Relaxed structures: amorphous C89Si6N5 at 3.321 g/cm³

A learned potential made each cell by melting and quenching, and DFT then relaxed it at 0 K.

A cell of the glass, at a fixed density (C87N4Si6), relaxed in r2SCAN+rVV10:
97
Lattice="8.5942 0 0 0 8.5942 0 0 0 8.5942" pbc="T T T"
Si 2.851 6.469 0.046
C 5.956 2.694 0.108
C 2.842 3.728 0.243
N 5.514 0.215 0.366
C 2.754 0.704 0.4
C 4.919 1.59 0.402
C 0.144 1.461 0.549
C 0.586 7.708 0.533
C 7.228 5.964 0.714
C 0.601 2.821 0.894
C 4.201 4.174 0.923
C 3.32 8.036 0.996
C 8.355 5.014 1.159
C 3.959 5.553 1.266
C 1.441 6.698 1.284
C 4.77 7.951 1.28
C 2.071 3.022 1.373
C 6.78 2.84 1.537
C 5.013 6.499 1.515
C 0.262 0.322 1.58
C 2.769 1.643 1.635
C 8.126 3.571 1.731
C 4.368 1.868 1.786
C 0.572 5.862 1.998
C 6.357 6.201 1.991
C 2.329 7.539 2.11
C 6.775 1.461 2.153
C 4.52 3.31 2.188
C 7.736 0.582 2.494
C 1.333 8.512 2.57
C 5.444 1.147 2.706
C 5.942 3.558 2.653
C 4.084 6.024 2.674
C 5.204 8.327 2.654
C 2.229 3.547 2.817
C 2.142 1.101 2.919
C 6.21 4.996 2.978
C 6.376 7.353 3.093
N 8.344 3.648 3.176
N 0.286 6.167 3.243
C 3.175 6.985 3.273
C 3.611 3.383 3.435
C 1.046 3.374 3.639
C 0.526 7.59 3.621
C 4.074 8.155 3.613
C 7.63 8.151 3.618
C 1.359 1.976 3.825
C 4.982 5.467 3.761
C 3.19 0.718 3.893
C 5.457 1.581 4.133
C 6.19 2.839 4.069
Si 7.672 4.967 4.176
C 3.931 1.979 4.286
C 5.698 6.701 4.377
C 4.06 4.458 4.554
C 2.673 6.607 4.759
C 1.454 7.581 4.851
C 4.804 7.806 4.855
C 2.283 0.3 5.005
C 1.369 1.386 5.079
C 7.171 8.269 5.12
C 5.822 0.421 5.209
C 6.327 3.607 5.311
C 2.822 5.127 5.264
Si 1.327 3.947 5.499
C 6.759 6.757 5.494
C 3.839 2.324 5.699
C 4.788 3.626 5.715
C 3.69 7.33 5.788
C 0.216 1.447 5.904
C 8.507 2.75 6.086
C 8.193 0.042 6.18
C 0.753 7.592 6.159
C 3.025 8.589 6.247
N 2.575 2.739 6.298
Si 8.295 5.976 6.408
C 7.195 3.221 6.54
C 5.592 0.829 6.658
C 4.098 1.099 6.675
C 3.298 5.085 6.797
C 3.938 6.43 6.977
C 4.335 3.958 7.139
C 1.839 8.152 7.082
Si 5.707 6.579 7.154
C 7.498 4.497 7.335
C 6.702 2.1 7.495
C 3.261 2.907 7.667
C 5.978 8.358 7.652
C 7.49 8.414 7.693
C 2.203 4.869 7.921
C 3.728 1.549 8.057
C 7.769 1.196 8.204
C 6.402 5.173 8.193
Si 0.483 4.249 8.257
C 1.573 8.589 8.321
C 5.281 4.062 8.399
C 8.035 7.119 8.374

A cell of the glass, at a fixed density (C90N6Si6), relaxed in r2SCAN+rVV10:
102
Lattice="8.7363 0 0 0 8.7363 0 0 0 8.7363" pbc="T T T"
C 7.382 0.601 0.145
C 3.616 3.639 0.127
C 0.896 4.401 0.233
C 0.739 1.907 0.327
C 5.878 0.443 0.403
C 5.337 6.821 0.41
C 3.088 7.413 0.418
C 1.75 6.773 0.565
C 8.004 1.855 0.663
C 6.427 5.862 0.674
C 3.964 6.178 0.661
C 4.988 1.655 0.797
C 6.13 3.44 0.766
C 3.57 1.124 0.966
N 0.7 7.18 1.129
C 5.296 8.114 1.248
C 6.009 4.742 1.34
C 3.745 8.421 1.345
C 3.315 3.442 1.633
C 1.345 1.747 1.716
C 2.787 2.001 1.923
C 5.617 2.564 1.899
Si 0.873 4.495 2.135
C 3.843 5.752 2.149
Si 0.795 8.641 2.063
C 7.876 1.844 2.285
C 2.697 4.609 2.388
C 4.561 3.41 2.483
C 5.088 4.811 2.458
C 0.452 2.631 2.609
C 7.976 0.385 2.815
C 3.458 8.172 2.792
C 6.598 2.237 2.909
Si 6.288 7.984 2.878
C 6.866 6.229 3.1
C 4.053 6.879 3.104
N 2.018 8.2 3.196
N 0.455 5.69 3.274
C 3.176 1.733 3.367
N 4.054 0.554 3.494
C 5.903 5.345 3.576
C 3.966 2.979 3.779
C 2.811 4.237 3.875
C 8.087 6.37 3.851
C 0.835 2.667 4.021
C 6.284 2.078 4.249
Si 1.53 6.807 4.171
C 8.259 0.424 4.337
C 1.674 3.567 4.544
C 4.037 6.447 4.525
C 8.638 7.626 4.571
Si 2.189 0.73 4.664
C 2.832 5.533 4.687
C 4.954 2.513 4.809
C 6.172 8.286 4.82
C 0.511 1.463 4.863
C 5.36 5.728 4.912
C 7.016 0.918 5.027
Si 4.68 0.471 5.184
C 7.975 6.515 5.311
C 6.482 6.87 5.494
C 3.793 7.55 5.545
N 2.278 7.831 5.544
C 1.947 3.701 5.991
N 2.887 1.387 6.12
C 4.588 3.205 6.127
C 2.453 5.209 6.147
C 0.113 1.977 6.154
C 4.866 4.75 6.226
C 7.484 1.511 6.453
C 3.069 2.805 6.491
C 7.059 4.052 6.595
C 8.694 5.894 6.588
C 0.707 3.262 6.776
C 6.156 5.016 6.803
C 8.402 4.417 6.94
C 6.441 6.508 6.938
C 4.07 6.981 6.924
C 1.821 7.582 6.934
C 4.91 0.938 6.998
C 3.732 5.456 6.957
C 1.441 6.077 6.958
C 6.779 2.707 7.146
C 5.297 2.452 7.237
C 3.482 0.631 7.287
C 7.214 0.405 7.412
C 7.804 6.669 7.617
C 5.396 7.257 7.641
C 3.123 7.837 7.645
C 0.844 8.537 7.625
C 5.776 0.008 7.671
C 8.169 8.155 7.854
C 2.726 2.776 8.029
C 1.384 0.843 8.302
C 1.268 3.103 8.269
C 2.826 1.303 8.382
C 3.386 5.117 8.425
C 1.788 5.531 8.445
C 8.218 4.428 8.477
C 4.943 2.913 8.632
C 7.347 3.074 8.702
C 7.571 5.733 8.721

A cell of the glass, at a fixed density (C87N4Si6), relaxed in r2SCAN+rVV10:
97
Lattice="8.5942 0 0 0 8.5942 0 0 0 8.5942" pbc="T T T"
C 2.444 4.067 0.101
C 4.448 7.262 0.161
C 0.397 0.882 0.268
C 5.889 5.145 0.27
N 8.193 6.888 0.33
C 4.938 1.558 0.443
C 3.483 0.996 0.538
Si 1.407 6.818 0.697
C 1.233 2.093 0.867
C 7.255 4.77 0.888
Si 7.484 8.435 0.866
C 7.497 3.247 1.006
C 5.159 6.215 0.957
C 3.824 8.227 1.129
N 5.894 0.696 1.161
C 4.922 2.904 1.196
C 2.878 4.174 1.501
C 2.625 1.692 1.555
C 0.332 3.053 1.789
C 2.808 7.502 1.906
C 4.988 0.181 2.044
C 3.521 2.95 1.962
C 6.27 3.007 1.959
C 7.572 5.045 2.305
C 1.238 5.729 2.252
C 4.889 5.997 2.291
C 0.404 4.544 2.443
C 2.66 5.192 2.58
C 3.565 6.453 2.716
C 7.965 7.878 2.658
C 2.225 1.004 2.813
C 6.47 4.094 2.973
C 2.131 8.291 2.966
C 7.605 6.403 3.06
C 0.466 6.798 3.091
C 4.954 0.511 3.342
C 6.618 2.472 3.327
C 0.528 2.645 3.375
C 3.315 2.962 3.468
C 5.513 5.172 3.469
C 1.986 2.101 3.721
C 3.047 4.382 3.84
C 7.99 0.263 3.91
C 7.948 1.859 3.895
C 0.578 4.096 3.905
C 5.574 1.684 4.102
C 3.928 6.952 4.072
C 1.367 7.521 4.068
C 6.702 6.076 4.182
C 4.216 8.29 4.239
C 4.374 2.454 4.543
C 4.365 4.829 4.537
C 1.849 4.417 4.753
C 6.904 8.47 4.804
Si 7.88 4.898 4.92
C 0.593 8.422 5.015
C 6.504 7.22 5.064
C 2.185 1.924 5.191
C 4.157 6.114 5.261
Si 1.681 6.175 5.308
C 3.812 0.18 5.408
C 7.678 2.075 5.444
C 6.391 1.069 5.476
C 3.628 1.584 5.498
C 4.684 3.701 5.471
C 1.322 0.89 5.863
C 2.082 3.36 5.878
C 7.379 3.531 5.906
N 0.139 5.966 6.233
C 5.978 3.684 6.293
C 3.08 6.551 6.336
C 0.235 1.74 6.452
C 3.551 3.526 6.546
Si 5.603 6.597 6.451
C 3.386 8.042 6.594
Si 8.446 7.719 6.816
C 3.848 2.092 6.907
C 0.988 2.963 6.927
C 5.851 0.628 6.96
C 2.186 0.341 7.118
C 8.342 3.738 7.176
C 4.753 7.904 7.368
C 0.271 5.133 7.482
C 7.141 0.251 7.575
C 5.195 1.811 7.578
C 5.948 3.098 7.631
N 6.509 5.673 7.632
C 3.071 5.76 7.57
C 8.071 1.439 7.744
C 2.826 1.515 7.816
C 3.705 4.359 7.812
C 1.222 8.312 8.043
C 7.44 2.84 8.137
C 1.735 5.317 8.142
C 1.819 2.69 8.223
C 7.827 5.681 8.415
C 5.049 3.935 8.569

A cell of the glass, at a fixed density (C90N6Si6), relaxed in r2SCAN+rVV10:
102
Lattice="8.7363 0 0 0 8.7363 0 0 0 8.7363" pbc="T T T"
C 1.786 2.063 0.04
N 3.201 6.338 0.032
Si 5.338 6.279 0.032
Si 4.182 0.728 0.262
C 6.557 2.117 0.252
C 1.01 3.317 0.444
C 8.485 0.479 0.498
C 3.146 2.289 0.539
Si 2.389 4.837 0.461
Si 7.962 7.353 0.761
C 1.228 0.82 0.92
C 5.41 2.896 0.908
C 1.985 8.165 0.919
C 7.755 5.478 1.008
C 7.389 1.223 1.236
C 3.968 6.815 1.233
C 6.279 5.425 1.442
C 3.423 8.177 1.43
N 0.985 7.239 1.609
C 4.785 1.798 1.789
C 0.568 3.56 1.767
C 5.582 4.117 1.767
C 1.398 5.808 1.822
C 3.967 4.529 2.032
C 0.104 4.966 2.018
C 6.506 0.393 2.143
C 3.445 2.233 2.102
C 7.069 7.919 2.285
C 1.292 1.308 2.429
C 3.779 5.914 2.537
C 0.802 2.678 2.735
C 7.789 1.121 2.764
C 3.233 8.529 2.798
C 5.383 1.051 2.905
C 2.689 1.193 2.904
N 3.482 3.496 2.898
N 6.296 3.705 2.95
C 6.181 5.991 2.972
C 0.781 7.688 3.008
C 2.358 6.016 3.067
C 0.384 0.424 3.221
C 8.404 5.186 3.448
C 7.06 7.166 3.461
C 2.261 7.491 3.472
C 6.836 4.839 3.637
C 4.804 6.31 3.595
C 4.384 0.198 3.691
Si 6.529 2.211 3.674
C 8.495 6.728 3.729
C 0.707 3.024 4.099
C 3.562 3.505 4.248
C 4.925 7.71 4.35
C 3.226 1.095 4.4
C 0.59 4.464 4.442
C 1.938 5.311 4.47
C 0.727 0.636 4.728
C 6.41 7.611 4.766
C 2.504 7.564 4.958
C 0.675 2.087 5.052
C 3.422 2.362 5.06
C 3.274 4.719 5.089
C 6.489 4.896 5.06
C 4.313 5.82 5.071
C 2.193 0.268 5.208
C 0.132 6.955 5.16
C 6.776 2.588 5.373
C 1.552 6.475 5.386
C 3.945 7.284 5.427
C 6.664 6.303 5.647
C 8.673 8.389 5.638
C 7.13 8.706 5.693
C 8.592 4.543 5.793
C 7.18 1.46 5.949
C 7.221 3.946 5.879
C 5.456 5.446 5.925
C 8.104 6.085 6.085
C 2.981 2.676 6.338
C 0.719 2.426 6.467
C 3.115 4.121 6.561
C 2.09 0.456 6.728
C 1.451 6.034 6.805
C 4.296 7.872 6.765
C 0.668 3.86 6.869
C 0.686 8.504 6.997
C 8.063 1.772 7.098
C 1.962 1.877 7.146
C 1.921 4.706 7.244
Si 6.014 8.438 7.246
C 5.45 4.825 7.335
C 6.864 4.19 7.393
C 0.006 6.122 7.426
C 4.292 3.956 7.546
C 3.194 8.484 7.536
C 1.089 7.194 7.639
C 8.518 0.606 7.818
C 7.458 2.868 8.008
N 5.719 1.119 8.193
C 8.721 3.735 8.225
C 8.023 5.036 8.284
N 6.624 7.341 8.364
C 2.327 7.473 8.405
C 4.196 3.157 8.666

A cell of the glass, at a fixed density (C87N4Si6), relaxed in r2SCAN+rVV10:
97
Lattice="8.5942 0 0 0 8.5942 0 0 0 8.5942" pbc="T T T"
C 3.749 1.052 0.025
C 8.169 5.293 0.16
C 4.365 8.273 0.334
C 8.587 1.833 0.414
C 6.993 8.509 0.38
C 7.153 1.43 0.502
C 3.864 3.337 0.47
C 2.027 5.679 0.47
C 7.066 4.434 0.643
C 3.367 6.138 0.644
C 4.747 2.161 0.654
C 2.398 1.303 0.793
C 6.036 5.463 0.859
C 1.146 6.912 0.946
C 1.546 4.282 1.142
C 2.646 3.151 1.287
C 0.012 5.998 1.445
C 7.92 2.241 1.681
C 7.035 8.029 1.835
C 7.653 3.725 1.899
C 3.857 5.631 1.857
N 4.935 1.622 1.969
C 2.359 0.553 2.126
C 5.227 5.257 2.091
Si 4.202 0.017 2.172
C 0.413 4.658 2.153
C 1.522 7.75 2.25
C 7.843 6.847 2.411
C 5.732 7.832 2.667
C 3.091 2.934 2.818
C 2.997 5.488 2.888
C 7.779 0.263 2.966
C 4.546 2.512 2.959
C 2.13 1.742 3.134
C 8.137 1.704 3.095
C 5.379 3.913 3.092
C 5.594 6.358 3.071
C 0.239 7.853 3.125
C 2.249 6.733 3.234
C 6.849 3.726 3.285
C 0.924 2.233 3.536
C 6.992 6.254 3.535
C 0.42 4.861 3.662
C 3.134 4.255 3.765
N 3.301 7.618 3.838
C 6.523 8.506 3.823
C 7.544 4.971 4.021
C 7.118 2.357 4.063
C 4.598 1.756 4.338
C 1.274 6.217 4.257
C 0.894 3.539 4.395
C 4.657 4.22 4.42
C 6.079 1.17 4.538
Si 4.34 6.405 4.514
C 0.575 7.533 4.6
C 6.816 7.291 4.675
Si 3.083 0.458 4.878
C 2.176 4.09 4.944
C 4.422 2.976 5.311
C 1.912 5.573 5.425
Si 8.164 2.812 5.536
N 7.432 4.895 5.488
C 7.978 7.39 5.514
C 5.67 6.965 5.608
C 1.347 8.513 5.575
Si 5.737 5.151 5.903
C 2.999 3.349 5.999
C 6.321 0.685 6.1
C 0.36 1.019 6.1
C 3.268 5.926 6.085
C 8.116 6.07 6.334
C 3.907 8.461 6.445
C 7.769 0.068 6.472
C 1.059 5.978 6.601
C 5.392 8.127 6.568
C 2.558 2.096 6.675
Si 5.338 2.076 6.787
C 1.579 7.49 6.901
C 3.101 4.635 7.029
C 3.099 7.256 6.985
C 3.687 1.242 7.144
C 1.199 1.774 7.217
N 7.712 3.147 7.171
C 5.423 4.158 7.365
C 1.712 5.091 7.662
C 7.558 6.347 7.79
C 0.276 2.87 7.935
C 7.98 7.915 7.935
C 4.14 4.142 7.961
C 6.594 3.55 8.085
C 5.701 7.909 8.288
C 0.873 7.973 8.262
C 0.758 4.223 8.417
C 3.608 7.149 8.393
C 6.052 2.226 8.5
C 6.146 6.442 8.481
C 1.178 0.937 8.559

A cell of the glass, at a fixed density (C90N6Si6), relaxed in r2SCAN+rVV10:
102
Lattice="8.7363 0 0 0 8.7363 0 0 0 8.7363" pbc="T T T"
N 0.461 4.307 0.117
C 4.857 8.126 0.054
C 3.628 1.481 0.631
C 1.226 2.09 0.557
C 5.609 7.102 0.704
N 3.924 0.073 0.819
C 2.268 6.675 0.899
C 7.537 2.769 1.02
C 0.316 3.173 1.031
C 3.477 4.458 1.037
C 8.518 7.29 0.963
C 7.741 8.583 1.011
C 2.325 1.815 1.239
N 6.818 4.026 1.224
C 4.774 2.322 1.296
Si 7.639 5.626 1.329
C 1.147 7.456 1.446
C 2.923 5.615 1.62
C 4.17 3.54 2.017
C 5.665 1.589 2.1
C 5.698 7.062 2.08
C 7.761 0.633 2.213
C 7.075 1.925 2.185
C 3.884 8.627 2.221
C 1.326 8.437 2.305
C 0.729 3.839 2.469
N 0.084 5.104 2.486
C 2.341 1.777 2.689
Si 5.763 4.445 2.723
C 6.525 6.109 2.749
C 2.592 0.158 2.836
C 0.334 0.574 2.909
C 4.993 0.639 2.854
C 2.737 5.526 2.99
C 4.956 7.861 2.962
C 3.194 2.978 3.127
C 2.14 4.131 3.307
C 1.041 1.765 3.449
C 0.098 2.953 3.505
C 0.068 5.932 3.483
C 7.799 0.256 3.624
C 7.37 2.539 3.573
C 7.48 6.476 3.904
C 2.421 6.549 4.035
C 2.568 8.156 4.146
C 4.684 1.13 4.181
C 6.483 3.662 4.173
C 3.947 2.498 4.338
C 7.322 1.387 4.513
C 1.095 5.931 4.503
C 4.9 7.563 4.499
C 7.53 7.867 4.457
C 1.459 4.428 4.668
C 0.249 3.57 4.846
C 4.919 3.612 4.845
C 3.873 8.653 4.814
C 1.487 1.503 4.886
C 5.94 1.05 5.01
Si 3.878 5.633 5.012
C 1.482 8.666 5.073
C 6.15 8.226 5.197
C 7.669 4.24 5.255
C 7.622 5.758 5.332
C 2.896 1.994 5.384
C 0.074 7.967 5.362
C 0.28 6.486 5.634
C 0.536 2.36 5.73
C 2.399 4.462 5.768
C 8.07 1.51 5.946
C 3.422 0.663 6.073
C 5.66 1.823 6.293
C 5.018 3.285 6.292
N 2.637 3.095 6.379
C 2.159 8.639 6.418
C 8.501 0.147 6.522
C 7.237 3.678 6.555
N 4.107 6.142 6.621
Si 5.895 6.088 6.735
C 6.163 7.916 6.672
C 5.998 4.255 6.829
C 7.092 2.217 6.873
C 0.916 6.37 6.942
C 4.557 0.989 7.012
C 1.214 2.723 7.049
C 1.797 5.143 6.995
C 3.783 3.229 7.297
C 1.088 0.288 7.365
C 1.777 7.605 7.407
C 7.457 8.327 7.39
C 5.099 8.484 7.514
C 3.219 5.677 7.645
C 1.015 4.079 7.697
C 1.177 1.636 7.968
C 4.184 1.976 8.034
Si 8.172 6.759 8.022
C 3.794 4.472 8.334
C 2.603 6.831 8.36
C 6.915 1.935 8.474
C 7.315 0.461 8.614
Si 5.693 4.352 8.603
C 6.368 6.116 8.63
C 5.471 2.485 8.695
